Relaxed surfaces of MnPt3 (Pm-3m)

Miller indices refer to the conventional cell with roughly a = 3.9 Å. A slab's termination, or an adsorbate's site, needn't be the most stable one. Unless it was free, the lattice is the bulk crystal's, which may come from another functional.

A (111) slab with H added as an adsorbate (HMn12Pt36, net moment 54.2 μB), relaxed in RPBE with the first 24 atoms held:
49
Lattice="8.3892 4.8435 0 0 9.6871 0 0 0 21.1298" pbc="T T F"
Mn 0 0 5.857
Pt 1.385 2.43 5.909
Pt 4.208 2.43 5.909
Pt 0 4.828 5.909
Mn 2.796 4.844 5.857
Pt 5.593 4.828 5.909
Pt 1.412 7.273 5.909
Pt 4.181 7.273 5.909
Pt 7.004 7.273 5.909
Pt 2.796 9.672 5.909
Mn 5.593 9.687 5.857
Pt 6.978 12.117 5.909
Mn 0 3.229 8.131
Mn 5.593 3.229 8.131
Mn 2.796 8.073 8.131
Pt 1.397 0.807 8.188
Pt 2.796 3.23 8.188
Pt 1.399 5.65 8.188
Pt 4.193 5.65 8.188
Pt 6.992 5.65 8.188
Pt 0 8.074 8.188
Pt 5.593 8.074 8.188
Pt 4.196 10.494 8.188
Pt 6.99 10.494 8.188
Pt 0 1.605 10.439
Pt 1.397 4.034 10.438
Pt 4.192 4.038 10.437
Pt 1.4 8.871 10.443
Pt 4.197 8.882 10.437
Pt 6.992 8.878 10.438
Pt 6.989 13.715 10.443
Mn 0 6.461 10.528
Pt 2.786 6.458 10.453
Mn 5.59 6.458 10.497
Mn 2.799 11.302 10.497
Pt 5.603 11.301 10.453
Mn 0 0.017 12.748
Pt 1.418 2.405 12.719
Pt 0 4.824 12.727
Pt 5.581 4.865 12.716
Pt 6.971 7.249 12.719
Pt 4.204 7.257 12.716
Pt 2.808 9.708 12.716
Pt 4.185 12.101 12.716
Mn 2.796 4.833 12.763
Pt 1.407 7.241 12.784
Mn 5.594 9.676 12.763
Pt 6.982 12.084 12.784
H 0 7.565 13.825

A (111) slab with H added as an adsorbate (HMn12Pt36, net moment 54.1 μB), relaxed in RPBE with the first 24 atoms held:
49
Lattice="8.3892 4.8435 0 0 9.6871 0 0 0 21.1298" pbc="T T F"
Mn 0 0 5.857
Pt 1.385 2.43 5.909
Pt 4.208 2.43 5.909
Pt 0 4.828 5.909
Mn 2.796 4.844 5.857
Pt 5.593 4.828 5.909
Pt 1.412 7.273 5.909
Pt 4.181 7.273 5.909
Pt 7.004 7.273 5.909
Pt 2.796 9.672 5.909
Mn 5.593 9.687 5.857
Pt 6.978 12.117 5.909
Mn 0 3.229 8.131
Mn 5.593 3.229 8.131
Mn 2.796 8.073 8.131
Pt 1.397 0.807 8.188
Pt 2.796 3.23 8.188
Pt 1.399 5.65 8.188
Pt 4.193 5.65 8.188
Pt 6.992 5.65 8.188
Pt 0 8.074 8.188
Pt 5.593 8.074 8.188
Pt 4.196 10.494 8.188
Pt 6.99 10.494 8.188
Pt 0 1.609 10.436
Pt 1.393 4.04 10.445
Pt 4.19 4.039 10.436
Pt 2.79 6.461 10.445
Pt 1.398 8.873 10.445
Pt 4.2 8.883 10.436
Pt 6.996 8.884 10.445
Pt 5.599 11.304 10.445
Pt 6.992 13.717 10.445
Mn 2.796 1.615 10.496
Mn 0 6.458 10.535
Mn 5.593 6.458 10.496
Pt 1.413 2.411 12.714
Pt 4.178 2.414 12.714
Pt 5.591 4.862 12.714
Pt 4.211 7.258 12.714
Pt 6.976 7.254 12.714
Pt 2.798 9.705 12.714
Mn 0 0.01 12.759
Pt 0 4.83 12.783
Mn 2.805 4.838 12.759
Pt 1.41 7.272 12.783
Mn 5.584 9.682 12.759
Pt 6.979 12.116 12.783
H 0 6.458 13.708

A (111) slab with H added as an adsorbate (HMn12Pt36, net moment 54.3 μB), relaxed in RPBE with the first 24 atoms held:
49
Lattice="8.3892 4.8435 0 0 9.6871 0 0 0 21.1298" pbc="T T F"
Mn 0 0 5.857
Pt 1.385 2.43 5.909
Pt 4.208 2.43 5.909
Pt 0 4.828 5.909
Mn 2.796 4.844 5.857
Pt 5.593 4.828 5.909
Pt 1.412 7.273 5.909
Pt 4.181 7.273 5.909
Pt 7.004 7.273 5.909
Pt 2.796 9.672 5.909
Mn 5.593 9.687 5.857
Pt 6.978 12.117 5.909
Mn 0 3.229 8.131
Mn 5.593 3.229 8.131
Mn 2.796 8.073 8.131
Pt 1.397 0.807 8.188
Pt 2.796 3.23 8.188
Pt 1.399 5.65 8.188
Pt 4.193 5.65 8.188
Pt 6.992 5.65 8.188
Pt 0 8.074 8.188
Pt 5.593 8.074 8.188
Pt 4.196 10.494 8.188
Pt 6.99 10.494 8.188
Pt 1.389 4.03 10.441
Pt 6.98 4.03 10.44
Pt 2.796 6.441 10.441
Pt 8.381 6.455 10.44
Pt 1.392 8.874 10.44
Pt 4.185 8.875 10.441
Pt 6.977 8.888 10.441
Mn 2.786 1.608 10.509
Pt 4.178 4.007 10.457
Mn 5.584 6.448 10.498
Pt 5.56 11.302 10.457
Mn 8.377 11.299 10.498
Pt 1.391 2.398 12.721
Pt 5.591 4.864 12.719
Pt 1.383 7.242 12.716
Pt 4.201 7.252 12.719
Pt 6.964 7.263 12.716
Pt 2.772 9.692 12.721
Pt 8.382 9.698 12.719
Pt 7.009 12.097 12.719
Mn 2.793 4.835 12.768
Mn 8.379 4.837 12.76
Mn 5.584 9.688 12.768
Pt 4.183 12.101 12.826
H 3.91 11.939 14.37

A (111) slab with CO added as an adsorbate (CMn12OPt36, net moment 54.3 μB), relaxed in RPBE with the first 24 atoms held:
50
Lattice="8.3892 4.8435 0 0 9.6871 0 0 0 21.1298" pbc="T T F"
Mn 0 0 5.857
Pt 1.385 2.43 5.909
Pt 4.208 2.43 5.909
Pt 0 4.828 5.909
Mn 2.796 4.844 5.857
Pt 5.593 4.828 5.909
Pt 1.412 7.273 5.909
Pt 4.181 7.273 5.909
Pt 7.004 7.273 5.909
Pt 2.796 9.672 5.909
Mn 5.593 9.687 5.857
Pt 6.978 12.117 5.909
Mn 0 3.229 8.131
Mn 5.593 3.229 8.131
Mn 2.796 8.073 8.131
Pt 1.397 0.807 8.188
Pt 2.796 3.23 8.188
Pt 1.399 5.65 8.188
Pt 4.193 5.65 8.188
Pt 6.992 5.65 8.188
Pt 0 8.074 8.188
Pt 5.593 8.074 8.188
Pt 4.196 10.494 8.188
Pt 6.99 10.494 8.188
Pt 0 1.609 10.436
Pt 4.19 4.039 10.436
Pt 4.199 8.882 10.436
Mn 2.796 1.614 10.495
Pt 1.388 4.044 10.45
Mn 0 6.458 10.535
Pt 2.784 6.462 10.451
Mn 5.593 6.458 10.495
Pt 1.396 8.867 10.451
Pt 7 8.888 10.451
Pt 5.604 11.306 10.451
Pt 6.993 13.711 10.45
Mn 0 0.037 12.749
Pt 1.417 2.416 12.715
Mn 2.828 4.825 12.749
Pt 5.597 4.863 12.715
Pt 4.209 7.252 12.715
Pt 6.972 7.26 12.716
Pt 2.792 9.706 12.715
Mn 5.561 9.669 12.75
Pt 4.18 12.095 12.716
Pt 0 4.836 12.83
Pt 1.403 7.268 12.831
Pt 6.985 12.112 12.829
C 0.002 6.458 14.201
O 0 6.458 15.397

A (111) slab with CO added as an adsorbate (CMn12OPt36, net moment 54.2 μB), relaxed in RPBE with the first 24 atoms held:
50
Lattice="8.3892 4.8435 0 0 9.6871 0 0 0 21.1298" pbc="T T F"
Mn 0 0 5.857
Pt 1.385 2.43 5.909
Pt 4.208 2.43 5.909
Pt 0 4.828 5.909
Mn 2.796 4.844 5.857
Pt 5.593 4.828 5.909
Pt 1.412 7.273 5.909
Pt 4.181 7.273 5.909
Pt 7.004 7.273 5.909
Pt 2.796 9.672 5.909
Mn 5.593 9.687 5.857
Pt 6.978 12.117 5.909
Mn 0 3.229 8.131
Mn 5.593 3.229 8.131
Mn 2.796 8.073 8.131
Pt 1.397 0.807 8.188
Pt 2.796 3.23 8.188
Pt 1.399 5.65 8.188
Pt 4.193 5.65 8.188
Pt 6.992 5.65 8.188
Pt 0 8.074 8.188
Pt 5.593 8.074 8.188
Pt 4.196 10.494 8.188
Pt 6.99 10.494 8.188
Pt 6.993 4.038 10.438
Pt 2.796 6.442 10.435
Pt 1.4 8.875 10.436
Pt 4.193 8.875 10.436
Pt 6.989 8.881 10.439
Pt 0.023 1.616 10.465
Pt 1.399 4.017 10.453
Pt 4.194 4.017 10.453
Mn 5.6 6.452 10.494
Mn 2.796 11.299 10.532
Pt 5.569 11.304 10.466
Mn 8.382 11.296 10.494
Mn 2.796 4.891 12.728
Pt 5.604 4.861 12.718
Pt 1.369 7.24 12.712
Pt 4.224 7.24 12.712
Pt 6.99 7.248 12.721
Pt 2.796 9.634 12.728
Pt 8.378 9.704 12.718
Pt 6.991 12.091 12.721
Mn 5.6 9.665 12.757
Mn 8.382 14.509 12.757
Pt 1.4 2.401 12.868
Pt 4.192 12.087 12.868
C 2.797 2.352 14.349
O 2.796 2.353 15.532

A (111) slab with CO added as an adsorbate (CMn12OPt36, net moment 54.3 μB), relaxed in RPBE with the first 24 atoms held:
50
Lattice="8.3892 4.8435 0 0 9.6871 0 0 0 21.1298" pbc="T T F"
Mn 0 0 5.857
Pt 1.385 2.43 5.909
Pt 4.208 2.43 5.909
Pt 0 4.828 5.909
Mn 2.796 4.844 5.857
Pt 5.593 4.828 5.909
Pt 1.412 7.273 5.909
Pt 4.181 7.273 5.909
Pt 7.004 7.273 5.909
Pt 2.796 9.672 5.909
Mn 5.593 9.687 5.857
Pt 6.978 12.117 5.909
Mn 0 3.229 8.131
Mn 5.593 3.229 8.131
Mn 2.796 8.073 8.131
Pt 1.397 0.807 8.188
Pt 2.796 3.23 8.188
Pt 1.399 5.65 8.188
Pt 4.193 5.65 8.188
Pt 6.992 5.65 8.188
Pt 0 8.074 8.188
Pt 5.593 8.074 8.188
Pt 4.196 10.494 8.188
Pt 6.99 10.494 8.188
Pt 1.388 4.033 10.435
Pt 6.977 4.028 10.438
Pt 2.805 6.439 10.434
Pt 8.381 6.455 10.432
Pt 1.392 8.872 10.433
Pt 4.187 8.872 10.435
Pt 6.98 8.896 10.433
Mn 2.79 1.61 10.505
Pt 4.17 3.992 10.499
Mn 5.587 6.449 10.493
Pt 5.541 11.302 10.502
Mn 8.379 11.301 10.493
Pt 1.392 2.401 12.705
Pt 0.014 4.869 12.716
Mn 2.795 4.872 12.746
Pt 5.64 4.903 12.718
Pt 1.416 7.249 12.71
Pt 4.225 7.264 12.716
Pt 6.987 7.285 12.71
Pt 2.776 9.691 12.705
Mn 5.619 9.669 12.746
Pt 7.069 12.12 12.718
Mn 0.009 0.004 12.76
Pt 4.243 12.135 12.936
C 4.069 2.353 14.79
O 3.986 2.307 15.945
